Relaxed crystal structures

GdSn3V7WO28 (P1), relaxed in r2SCAN:
{"group": "P1", "cell": {"a": 8.915, "b": 8.893, "c": 8.919, "alpha": 89.47, "beta": 90.13, "gamma": 89.2}, "sites": [["Gd", "1a", 0.0034, -0.0104, -0.0038], ["Sn", "1a", 0.5, 0.0002, 0.4994], ["Sn", "1a", 0.4903, 0.5036, -0.0014], ["Sn", "1a", 0.0023, 0.4999, 0.5091], ["V", "1a", 0.3835, 0.3875, 0.3842], ["V", "1a", 0.6144, 0.6125, 0.6167], ["V", "1a", 0.1203, 0.6097, 0.8707], ["W", "1a", 0.8815, 0.3986, 0.1221], ["V", "1a", 0.8778, 0.1178, 0.6038], ["V", "1a", 0.1211, 0.8799, 0.4012], ["V", "1a", 0.6066, 0.8779, 0.1188], ["V", "1a", 0.3974, 0.1213, 0.8809], ["O", "1a", 0.5, 0.5002, 0.4993], ["O", "1a", -0.0044, 0.5115, 0], ["O", "1a", 0.0008, -0.0009, 0.5038], ["O", "1a", 0.5079, 0.002, -0.0027], ["O", "1a", 0.0654, 0.7007, 0.4341], ["O", "1a", 0.9337, 0.2966, 0.5718], ["O", "1a", 0.4398, 0.3052, 0.9078], ["O", "1a", 0.5561, 0.6962, 0.0927], ["O", "1a", 0.5693, 0.7946, 0.5882], ["O", "1a", 0.432, 0.2057, 0.4093], ["O", "1a", 0.9455, 0.2129, 0.12], ["O", "1a", 0.0583, 0.7836, 0.8549], ["O", "1a", 0.4274, 0.0705, 0.7015], ["O", "1a", 0.573, 0.9322, 0.2965], ["O", "1a", 0.8933, 0.4691, 0.3056], ["O", "1a", 0.1132, 0.5199, 0.7067], ["O", "1a", 0.581, 0.5651, 0.7975], ["O", "1a", 0.4109, 0.4372, 0.203], ["O", "1a", 0.1087, 0.9173, 0.2187], ["O", "1a", 0.8861, 0.0808, 0.7867], ["O", "1a", 0.694, 0.404, 0.059], ["O", "1a", 0.2928, 0.606, 0.9462], ["O", "1a", 0.2983, 0.9064, 0.462], ["O", "1a", 0.7023, 0.0925, 0.5378], ["O", "1a", 0.7993, 0.5844, 0.5807], ["O", "1a", 0.1994, 0.4124, 0.4247], ["O", "1a", 0.2186, 0.097, 0.9236], ["O", "1a", 0.7884, 0.8913, 0.0823]]}

GdSn2V8SbO28 (P-1), relaxed in r2SCAN:
{"group": "P-1", "cell": {"a": 8.85, "b": 8.877, "c": 8.87, "alpha": 89.65, "beta": 89.79, "gamma": 89.55}, "sites": [["Gd", "1a", 0, 0, 0], ["Sn", "1f", 0.5, 0, 0.5], ["Sn", "1e", 0.5, 0.5, 0], ["Sb", "1g", 0, 0.5, 0.5], ["V", "2i", 0.3823, 0.3865, 0.3859], ["V", "2i", 0.1165, 0.6019, 0.8754], ["V", "2i", 0.8788, 0.1211, 0.6009], ["V", "2i", 0.6026, 0.8774, 0.1187], ["O", "1h", 0.5, 0.5, 0.5], ["O", "1c", 0, 0.5, 0], ["O", "1b", 0, 0, 0.5], ["O", "1d", 0.5, 0, 0], ["O", "2i", 0.0611, 0.6971, 0.4273], ["O", "2i", 0.4624, 0.3002, 0.9032], ["O", "2i", 0.5733, 0.7953, 0.588], ["O", "2i", 0.9295, 0.2183, 0.1176], ["O", "2i", 0.4212, 0.0643, 0.7014], ["O", "2i", 0.9074, 0.4652, 0.3047], ["O", "2i", 0.5916, 0.5682, 0.7957], ["O", "2i", 0.1135, 0.922, 0.2185], ["O", "2i", 0.7033, 0.4211, 0.07], ["O", "2i", 0.2985, 0.9004, 0.4619], ["O", "2i", 0.8041, 0.5847, 0.5675], ["O", "2i", 0.2161, 0.1152, 0.9274]]}

GdSn2TaV8O28 (P-1), relaxed in r2SCAN:
{"group": "P-1", "cell": {"a": 12.329, "b": 12.295, "c": 12.405, "alpha": 90, "beta": 119.84, "gamma": 119.96}, "sites": [["Gd", "1a", 0, 0, 0], ["Gd", "1g", 0, 0.5, 0.5], ["Sn", "1b", 0, 0, 0.5], ["Sn", "1c", 0, 0.5, 0], ["Sn", "1d", 0.5, 0, 0], ["Sn", "1h", 0.5, 0.5, 0.5], ["V", "2i", 0.1064, 0.2071, 0.7848], ["V", "2i", 0.1132, 0.3203, 0.2153], ["V", "2i", 0.1292, 0.8205, 0.6905], ["V", "2i", 0.1286, 0.691, 0.3101], ["V", "2i", 0.3655, 0.1825, 0.548], ["V", "2i", 0.3794, 0.5596, 0.6887], ["V", "2i", 0.403, 0.6994, 0.104], ["V", "2i", 0.4226, 0.103, 0.2163], ["Ta", "1e", 0.5, 0.5, 0], ["Ta", "1f", 0.5, 0, 0.5], ["O", "2i", 0.0291, 0.3843, 0.1094], ["O", "2i", 0.0327, 0.2697, 0.306], ["O", "2i", 0.0294, 0.7574, 0.3059], ["O", "2i", 0.0558, 0.1112, 0.8667], ["O", "2i", 0.0796, 0.1895, 0.1317], ["O", "2i", 0.0815, 0.6406, 0.1578], ["O", "2i", 0.085, 0.5666, 0.3683], ["O", "2i", 0.0988, 0.9065, 0.5845], ["O", "2i", 0.1161, 0.1309, 0.6802], ["O", "2i", 0.1494, 0.7143, 0.6342], ["O", "2i", 0.184, 0.1225, 0.4899], ["O", "2i", 0.1967, 0.4811, 0.6297], ["O", "2i", 0.2209, 0.5913, 0.0518], ["O", "2i", 0.2439, 0.0553, 0.1304], ["O", "2i", 0.2823, 0.3548, 0.8945], ["O", "2i", 0.2857, 0.9259, 0.8448], ["O", "2i", 0.3046, 0.436, 0.3231], ["O", "2i", 0.3218, 0.8148, 0.4152], ["O", "2i", 0.3761, 0.0601, 0.497], ["O", "2i", 0.3958, 0.4845, 0.5897], ["O", "2i", 0.4235, 0.8271, 0.0478], ["O", "2i", 0.4337, 0.3071, 0.4925], ["O", "2i", 0.4548, 0.7254, 0.6928], ["O", "2i", 0.4482, 0.0172, 0.3263], ["O", "2i", 0.4663, 0.077, 0.115], ["O", "2i", 0.4562, 0.6195, 0.049], ["O", "2i", 0.4783, 0.2405, 0.7214], ["O", "2i", 0.4767, 0.5561, 0.846]]}

GdSn2NbV8O28 (P-1), relaxed in r2SCAN:
{"group": "P-1", "cell": {"a": 12.327, "b": 12.289, "c": 12.404, "alpha": 89.98, "beta": 119.86, "gamma": 119.96}, "sites": [["Gd", "1a", 0, 0, 0], ["Gd", "1g", 0, 0.5, 0.5], ["Sn", "1b", 0, 0, 0.5], ["Sn", "1c", 0, 0.5, 0], ["Sn", "1d", 0.5, 0, 0], ["Sn", "1h", 0.5, 0.5, 0.5], ["V", "2i", 0.1061, 0.2073, 0.7846], ["V", "2i", 0.1128, 0.3202, 0.2154], ["V", "2i", 0.1294, 0.8206, 0.6903], ["V", "2i", 0.129, 0.691, 0.3103], ["V", "2i", 0.3652, 0.1823, 0.5476], ["V", "2i", 0.3794, 0.5597, 0.6887], ["V", "2i", 0.4029, 0.6996, 0.1043], ["V", "2i", 0.4227, 0.103, 0.2165], ["Nb", "1e", 0.5, 0.5, 0], ["Nb", "1f", 0.5, 0, 0.5], ["O", "2i", 0.0285, 0.3839, 0.1093], ["O", "2i", 0.0325, 0.2697, 0.3062], ["O", "2i", 0.0302, 0.7578, 0.3065], ["O", "2i", 0.0563, 0.112, 0.8673], ["O", "2i", 0.0794, 0.1892, 0.1321], ["O", "2i", 0.082, 0.6408, 0.1581], ["O", "2i", 0.0851, 0.5663, 0.3682], ["O", "2i", 0.099, 0.9065, 0.5841], ["O", "2i", 0.116, 0.1307, 0.6805], ["O", "2i", 0.1499, 0.7144, 0.6343], ["O", "2i", 0.1838, 0.1229, 0.4898], ["O", "2i", 0.1966, 0.4807, 0.6296], ["O", "2i", 0.2208, 0.5908, 0.0518], ["O", "2i", 0.244, 0.0554, 0.1307], ["O", "2i", 0.2821, 0.3554, 0.8939], ["O", "2i", 0.2858, 0.9263, 0.8446], ["O", "2i", 0.3043, 0.436, 0.3232], ["O", "2i", 0.3225, 0.8145, 0.4155], ["O", "2i", 0.3748, 0.0595, 0.4958], ["O", "2i", 0.3964, 0.4844, 0.5903], ["O", "2i", 0.4229, 0.827, 0.0475], ["O", "2i", 0.4337, 0.3071, 0.4922], ["O", "2i", 0.4543, 0.7254, 0.692], ["O", "2i", 0.4481, 0.0165, 0.326], ["O", "2i", 0.4664, 0.0772, 0.115], ["O", "2i", 0.4568, 0.6201, 0.0499], ["O", "2i", 0.4784, 0.2398, 0.7211], ["O", "2i", 0.477, 0.5569, 0.8463]]}

GdPaSn2V8O28 (P-1), relaxed in r2SCAN:
{"group": "P-1", "cell": {"a": 12.517, "b": 12.483, "c": 12.59, "alpha": 89.75, "beta": 120.09, "gamma": 120.08}, "sites": [["Gd", "1a", 0, 0, 0], ["Gd", "1g", 0, 0.5, 0.5], ["Sn", "1b", 0, 0, 0.5], ["Sn", "1c", 0, 0.5, 0], ["Sn", "1d", 0.5, 0, 0], ["Sn", "1h", 0.5, 0.5, 0.5], ["V", "2i", 0.0894, 0.1971, 0.7784], ["V", "2i", 0.1147, 0.3187, 0.2115], ["V", "2i", 0.126, 0.8201, 0.6917], ["V", "2i", 0.1213, 0.6823, 0.3064], ["V", "2i", 0.3648, 0.1871, 0.5546], ["V", "2i", 0.3786, 0.5643, 0.6806], ["V", "2i", 0.3976, 0.7068, 0.1025], ["V", "2i", 0.4188, 0.1034, 0.2053], ["Pa", "1e", 0.5, 0.5, 0], ["Pa", "1f", 0.5, 0, 0.5], ["O", "2i", 0.0424, 0.3912, 0.1119], ["O", "2i", 0.0273, 0.2647, 0.2946], ["O", "2i", 0.0354, 0.7579, 0.3092], ["O", "2i", 0.0331, 0.1016, 0.856], ["O", "2i", 0.0758, 0.1892, 0.124], ["O", "2i", 0.0704, 0.6326, 0.1546], ["O", "2i", 0.0736, 0.5596, 0.3629], ["O", "2i", 0.0958, 0.9077, 0.5898], ["O", "2i", 0.0969, 0.1205, 0.6754], ["O", "2i", 0.1361, 0.7116, 0.6286], ["O", "2i", 0.1891, 0.1325, 0.5048], ["O", "2i", 0.2002, 0.4892, 0.6279], ["O", "2i", 0.218, 0.6014, 0.052], ["O", "2i", 0.244, 0.0611, 0.1186], ["O", "2i", 0.2669, 0.339, 0.8893], ["O", "2i", 0.2881, 0.9228, 0.8416], ["O", "2i", 0.3055, 0.4256, 0.3209], ["O", "2i", 0.315, 0.7981, 0.4105], ["O", "2i", 0.3624, 0.0626, 0.4937], ["O", "2i", 0.3882, 0.4929, 0.5758], ["O", "2i", 0.42, 0.8362, 0.0527], ["O", "2i", 0.4352, 0.3127, 0.5037], ["O", "2i", 0.4578, 0.7304, 0.6947], ["O", "2i", 0.4377, 0.012, 0.3082], ["O", "2i", 0.4656, 0.0845, 0.1061], ["O", "2i", 0.4452, 0.6296, 0.0413], ["O", "2i", 0.482, 0.239, 0.7257], ["O", "2i", 0.4768, 0.5522, 0.8312]]}

GdSn2TaV8O28 (P-1), relaxed in r2SCANh:
{"group": "P-1", "cell": {"a": 12.316, "b": 12.28, "c": 12.391, "alpha": 90.01, "beta": 119.84, "gamma": 119.96}, "sites": [["Gd", "1a", 0, 0, 0], ["Gd", "1g", 0, 0.5, 0.5], ["Sn", "1b", 0, 0, 0.5], ["Sn", "1c", 0, 0.5, 0], ["Sn", "1d", 0.5, 0, 0], ["Sn", "1h", 0.5, 0.5, 0.5], ["V", "2i", 0.1067, 0.2071, 0.7853], ["V", "2i", 0.1138, 0.3205, 0.2148], ["V", "2i", 0.129, 0.8203, 0.6913], ["V", "2i", 0.1283, 0.691, 0.3096], ["V", "2i", 0.367, 0.1831, 0.55], ["V", "2i", 0.3806, 0.5608, 0.6896], ["V", "2i", 0.402, 0.6991, 0.1027], ["V", "2i", 0.4216, 0.1018, 0.2156], ["Ta", "1e", 0.5, 0.5, 0], ["Ta", "1f", 0.5, 0, 0.5], ["O", "2i", 0.0323, 0.3854, 0.1091], ["O", "2i", 0.0312, 0.27, 0.3035], ["O", "2i", 0.0279, 0.7563, 0.3035], ["O", "2i", 0.0568, 0.1118, 0.8672], ["O", "2i", 0.0806, 0.1899, 0.1323], ["O", "2i", 0.0819, 0.6397, 0.1583], ["O", "2i", 0.0852, 0.5677, 0.3683], ["O", "2i", 0.097, 0.9062, 0.5864], ["O", "2i", 0.1133, 0.1301, 0.6792], ["O", "2i", 0.1481, 0.7146, 0.6336], ["O", "2i", 0.1864, 0.1223, 0.4931], ["O", "2i", 0.1984, 0.4825, 0.6295], ["O", "2i", 0.2201, 0.5934, 0.0498], ["O", "2i", 0.2438, 0.0542, 0.13], ["O", "2i", 0.283, 0.3539, 0.894], ["O", "2i", 0.2859, 0.9249, 0.8449], ["O", "2i", 0.3043, 0.4351, 0.324], ["O", "2i", 0.3207, 0.8155, 0.4146], ["O", "2i", 0.3783, 0.0618, 0.4986], ["O", "2i", 0.3988, 0.488, 0.5912], ["O", "2i", 0.4253, 0.8269, 0.0472], ["O", "2i", 0.4333, 0.3076, 0.4946], ["O", "2i", 0.4561, 0.7267, 0.6951], ["O", "2i", 0.4481, 0.0177, 0.3266], ["O", "2i", 0.4649, 0.0745, 0.115], ["O", "2i", 0.4541, 0.6176, 0.0487], ["O", "2i", 0.4805, 0.2413, 0.7232], ["O", "2i", 0.4764, 0.5564, 0.8463]]}

MnSn2V8WO28 (P-1), relaxed in r2SCAN:
{"group": "P-1", "cell": {"a": 12.231, "b": 12.187, "c": 12.255, "alpha": 89.88, "beta": 120.23, "gamma": 119.96}, "sites": [["Mn", "1a", 0, 0, 0], ["Mn", "1g", 0, 0.5, 0.5], ["Sn", "1b", 0, 0, 0.5], ["Sn", "1c", 0, 0.5, 0], ["Sn", "1d", 0.5, 0, 0], ["Sn", "1h", 0.5, 0.5, 0.5], ["V", "2i", 0.1086, 0.1965, 0.7964], ["V", "2i", 0.1022, 0.3022, 0.2032], ["V", "2i", 0.1276, 0.8159, 0.6791], ["V", "2i", 0.1266, 0.6927, 0.3169], ["V", "2i", 0.3708, 0.1811, 0.5574], ["V", "2i", 0.3704, 0.5633, 0.6833], ["V", "2i", 0.3978, 0.6986, 0.0932], ["V", "2i", 0.3998, 0.0897, 0.2054], ["W", "1e", 0.5, 0.5, 0], ["W", "1f", 0.5, 0, 0.5], ["O", "2i", 0.0259, 0.3765, 0.101], ["O", "2i", 0.0144, 0.25, 0.2895], ["O", "2i", 0.0272, 0.7661, 0.2961], ["O", "2i", 0.0622, 0.1051, 0.8823], ["O", "2i", 0.0605, 0.1706, 0.1126], ["O", "2i", 0.0893, 0.6365, 0.1689], ["O", "2i", 0.0741, 0.5713, 0.3766], ["O", "2i", 0.082, 0.8891, 0.5586], ["O", "2i", 0.1184, 0.115, 0.6935], ["O", "2i", 0.1296, 0.6946, 0.6233], ["O", "2i", 0.1899, 0.1288, 0.4947], ["O", "2i", 0.1869, 0.4899, 0.6169], ["O", "2i", 0.2204, 0.5868, 0.0505], ["O", "2i", 0.2275, 0.0545, 0.1349], ["O", "2i", 0.2912, 0.3522, 0.908], ["O", "2i", 0.305, 0.9366, 0.8218], ["O", "2i", 0.2992, 0.4109, 0.3173], ["O", "2i", 0.3289, 0.8195, 0.4301], ["O", "2i", 0.3779, 0.0568, 0.4982], ["O", "2i", 0.3885, 0.4905, 0.5825], ["O", "2i", 0.3993, 0.81, 0.0147], ["O", "2i", 0.4563, 0.3154, 0.5191], ["O", "2i", 0.4607, 0.7361, 0.7062], ["O", "2i", 0.4328, 0.0048, 0.3241], ["O", "2i", 0.4169, 0.0451, 0.0881], ["O", "2i", 0.4555, 0.6142, 0.0473], ["O", "2i", 0.4739, 0.2205, 0.7324], ["O", "2i", 0.4575, 0.5435, 0.8414]]}

GdSn2TaV8O28 (Pc), relaxed in r2SCAN:
{"group": "Pc", "cell": {"a": 8.837, "b": 8.776, "c": 19.757, "beta": 116.38}, "sites": [["Gd", "2a", 0, 0.2469, 0], ["Sn", "2a", 0.2419, 0.2731, 0.746], ["Sn", "2a", 0.4964, 0.252, 0.4985], ["Ta", "2a", 0.7539, 0.2289, 0.2532], ["V", "2a", 0.1806, 0.3563, 0.5552], ["V", "2a", 0.1916, 0.3511, 0.3123], ["V", "2a", 0.3199, 0.1187, 0.2042], ["V", "2a", 0.3332, 0.1309, 0.9366], ["V", "2a", 0.6615, 0.3645, 0.0629], ["V", "2a", 0.6803, 0.3803, 0.7962], ["V", "2a", 0.8004, 0.1475, 0.6853], ["V", "2a", 0.8147, 0.1491, 0.4429], ["O", "2a", 0.1579, 0.4661, 0.0236], ["O", "2a", 0.1656, 0.1421, 0.9532], ["O", "2a", 0.1669, 0.478, 0.7709], ["O", "2a", 0.1725, 0.1578, 0.1188], ["O", "2a", 0.2005, 0.3577, 0.6446], ["O", "2a", 0.2808, 0.2247, 0.2713], ["O", "2a", 0.2837, 0.1933, 0.8482], ["O", "2a", 0.3165, 0.0681, 0.7224], ["O", "2a", 0.3211, 0.3654, 0.4051], ["O", "2a", 0.3448, 0.2644, 0.5505], ["O", "2a", 0.3986, 0.0522, 0.4473], ["O", "2a", 0.4859, 0.3472, 0.7886], ["O", "2a", 0.4973, 0.2453, 0.0033], ["O", "2a", 0.5149, 0.1694, 0.2107], ["O", "2a", 0.5973, 0.4531, 0.5487], ["O", "2a", 0.6522, 0.242, 0.4481], ["O", "2a", 0.6732, 0.1403, 0.5921], ["O", "2a", 0.7024, 0.4291, 0.2815], ["O", "2a", 0.7145, 0.2741, 0.7277], ["O", "2a", 0.7194, 0.3134, 0.1559], ["O", "2a", 0.7862, 0.1449, 0.3504], ["O", "2a", 0.811, 0.0292, 0.2237], ["O", "2a", 0.8231, 0.3324, 0.8812], ["O", "2a", 0.826, 0.3459, 0.0452], ["O", "2a", 0.838, 0.0266, 0.9755], ["O", "2a", 0.9948, 0.2037, 0.7012], ["O", "2a", 0.9975, 0.2528, 0.4966], ["O", "2a", 0.9979, 0.2826, 0.2981]]}

GdSn2TaV8O28 (P21/c), relaxed in r2SCAN:
{"group": "P2_1/c", "cell": {"a": 8.847, "b": 8.823, "c": 19.805, "beta": 116.53}, "sites": [["Gd", "2a", 0, 0, 0], ["Sn", "4e", 0.2462, 0.0181, 0.7475], ["Ta", "2d", 0.5, 0, 0.5], ["V", "4e", 0.1821, 0.1044, 0.5567], ["V", "4e", 0.1957, 0.1038, 0.313], ["V", "4e", 0.3183, 0.6284, 0.7024], ["V", "4e", 0.3363, 0.6182, 0.4381], ["O", "2b", 0.5, 0, 0], ["O", "2c", 0, 0, 0.5], ["O", "4e", 0.0045, 0.0411, 0.2988], ["O", "4e", 0.1577, 0.2197, 0.0256], ["O", "4e", 0.1692, 0.5909, 0.6169], ["O", "4e", 0.1696, 0.6006, 0.4539], ["O", "4e", 0.181, 0.2203, 0.7784], ["O", "4e", 0.2098, 0.1054, 0.6468], ["O", "4e", 0.2799, 0.5166, 0.7689], ["O", "4e", 0.2841, 0.5719, 0.3482], ["O", "4e", 0.3109, 0.6862, 0.222], ["O", "4e", 0.3309, 0.1018, 0.4082], ["O", "4e", 0.3484, 0.0188, 0.5484], ["O", "4e", 0.4029, 0.6962, 0.9564], ["O", "4e", 0.4912, 0.0838, 0.7928]]}

GdSn2TaV8O28 (P21), relaxed in r2SCAN:
{"group": "P2_1", "cell": {"a": 8.804, "b": 8.855, "c": 17.516, "beta": 89.79}, "sites": [["Gd", "2a", -0.0149, 0.0078, 0.8637], ["Ta", "2a", 0.489, 0.5078, 0.8741], ["Sn", "2a", 0.0068, -0.0041, 0.3877], ["Sn", "2a", 0.5095, 0.4913, 0.3774], ["V", "2a", 0.8743, 0.405, 0.9319], ["V", "2a", 0.1096, 0.6068, 0.8042], ["V", "2a", 0.3961, 0.1254, 0.8171], ["V", "2a", 0.5935, 0.8833, 0.9368], ["V", "2a", 0.8863, 0.3786, 0.4244], ["V", "2a", 0.1356, 0.6174, 0.3314], ["V", "2a", 0.3883, 0.1096, 0.3158], ["V", "2a", 0.6163, 0.8785, 0.4299], ["O", "2a", -0.0113, 0.5072, 0.8658], ["O", "2a", 0.477, 0.0183, 0.8923], ["O", "2a", 1.0098, 0.4763, 0.3641], ["O", "2a", 0.5185, 0.9871, 0.3599], ["O", "2a", 0.9041, 0.2222, 0.9209], ["O", "2a", 0.0653, 0.7879, 0.8077], ["O", "2a", 0.0853, 0.953, 0.9791], ["O", "2a", 0.8485, 0.094, 0.7619], ["O", "2a", 0.2095, 0.1174, 0.8252], ["O", "2a", 0.7635, 0.8849, 0.8983], ["O", "2a", 0.5154, 0.708, 0.9252], ["O", "2a", 0.4555, 0.3109, 0.8253], ["O", "2a", 0.3913, 0.43, 0.9679], ["O", "2a", 0.5913, 0.5837, 0.781], ["O", "2a", 0.2939, 0.5814, 0.8352], ["O", "2a", 0.6845, 0.4449, 0.9132], ["O", "2a", 0.9547, 0.2016, 0.4301], ["O", "2a", 0.0573, 0.787, 0.3517], ["O", "2a", 0.116, 0.9583, 0.4884], ["O", "2a", 0.9063, 0.0417, 0.2861], ["O", "2a", 0.2107, 0.0681, 0.3428], ["O", "2a", 0.8012, 0.9256, 0.4301], ["O", "2a", 0.6014, 0.6921, 0.4113], ["O", "2a", 0.4242, 0.29, 0.3375], ["O", "2a", 0.4646, 0.4203, 0.4858], ["O", "2a", 0.5487, 0.5526, 0.2669], ["O", "2a", 0.3055, 0.5943, 0.3755], ["O", "2a", 0.7121, 0.384, 0.3841]]}
